Relaxed crystal structures

NaLi3TeO5 (P-1), relaxed in r2SCAN:
{"group": "P-1", "cell": {"a": 5.434, "b": 7.815, "c": 5.226, "alpha": 101.53, "beta": 101.38, "gamma": 107.77}, "sites": [["Te", "2i", 0.2135, 0.2076, 0.599], ["Na", "2i", 0.807, 0.3055, 0.9171], ["Li", "1a", 0, 0, 0], ["Li", "1g", 0, 0.5, 0.5], ["Li", "2i", 0.6249, 0.1143, 0.2807], ["Li", "2i", 0.403, 0.3908, 0.1947], ["O", "2i", 0.8462, 0.049, 0.6335], ["O", "2i", 0.3705, 0.142, 0.9079], ["O", "2i", 0.0175, 0.2509, 0.2893], ["O", "2i", 0.5421, 0.3139, 0.5224], ["O", "2i", 0.2109, 0.4291, 0.8221]]}

NaLi3WO5 (P-1), relaxed in r2SCAN:
{"group": "P-1", "cell": {"a": 5.369, "b": 7.784, "c": 5.209, "alpha": 101.77, "beta": 100.31, "gamma": 108.87}, "sites": [["W", "2i", 0.2278, 0.2139, 0.5972], ["Na", "2i", 0.809, 0.299, 0.92], ["Li", "1a", 0, 0, 0], ["Li", "1g", 0, 0.5, 0.5], ["Li", "2i", 0.6285, 0.102, 0.2955], ["Li", "2i", 0.3924, 0.3813, 0.1816], ["O", "2i", 0.8345, 0.0432, 0.6276], ["O", "2i", 0.3649, 0.1454, 0.9084], ["O", "2i", 0.0226, 0.2512, 0.2914], ["O", "2i", 0.5557, 0.3228, 0.5284], ["O", "2i", 0.2121, 0.4277, 0.8216]]}

NaLi3MoO5 (P-1), relaxed in r2SCAN:
{"group": "P-1", "cell": {"a": 5.377, "b": 7.763, "c": 5.199, "alpha": 102.44, "beta": 100.32, "gamma": 108.22}, "sites": [["Mo", "2i", 0.2412, 0.2151, 0.5904], ["Na", "2i", 0.8132, 0.2987, 0.9205], ["Li", "1a", 0, 0, 0], ["Li", "1g", 0, 0.5, 0.5], ["Li", "2i", 0.6365, 0.1006, 0.3011], ["Li", "2i", 0.3936, 0.3841, 0.1749], ["O", "2i", 0.8255, 0.0373, 0.6272], ["O", "2i", 0.3648, 0.1472, 0.9052], ["O", "2i", 0.0217, 0.2489, 0.2928], ["O", "2i", 0.5642, 0.3294, 0.5301], ["O", "2i", 0.2114, 0.4259, 0.8199]]}

NaLi3MoO5 (P-1), relaxed in r2SCAN:
{"group": "P-1", "cell": {"a": 5.433, "b": 7.857, "c": 5.188, "alpha": 102.95, "beta": 102.62, "gamma": 108.22}, "sites": [["Mo", "2i", 0.2167, 0.2228, 0.6082], ["Li", "2i", 0.8054, 0.3234, 0.9418], ["Li", "1a", 0, 0, 0], ["Li", "1g", 0, 0.5, 0.5], ["Na", "2i", 0.5835, 0.099, 0.2878], ["Li", "2i", 0.341, 0.3837, 0.1914], ["O", "2i", 0.8349, 0.0272, 0.6283], ["O", "2i", 0.3796, 0.1756, 0.9292], ["O", "2i", 0.0116, 0.2547, 0.2822], ["O", "2i", 0.5431, 0.3479, 0.5726], ["O", "2i", 0.1469, 0.4147, 0.8255]]}

NaLi3CrO5 (P-1), relaxed in r2SCAN:
{"group": "P-1", "cell": {"a": 5.306, "b": 7.738, "c": 5.08, "alpha": 104.73, "beta": 100.76, "gamma": 104.85}, "sites": [["Cr", "2i", 0.2762, 0.2285, 0.5759], ["Na", "2i", 0.828, 0.296, 0.9203], ["Li", "1a", 0, 0, 0], ["Li", "1g", 0, 0.5, 0.5], ["Li", "2i", 0.6425, 0.0889, 0.3261], ["Li", "2i", 0.4118, 0.3989, 0.1664], ["O", "2i", 0.7666, -0.0013, 0.6367], ["O", "2i", 0.3569, 0.1603, 0.8777], ["O", "2i", 0.018, 0.2406, 0.3093], ["O", "2i", 0.5716, 0.3432, 0.5359], ["O", "2i", 0.2152, 0.4274, 0.8089]]}
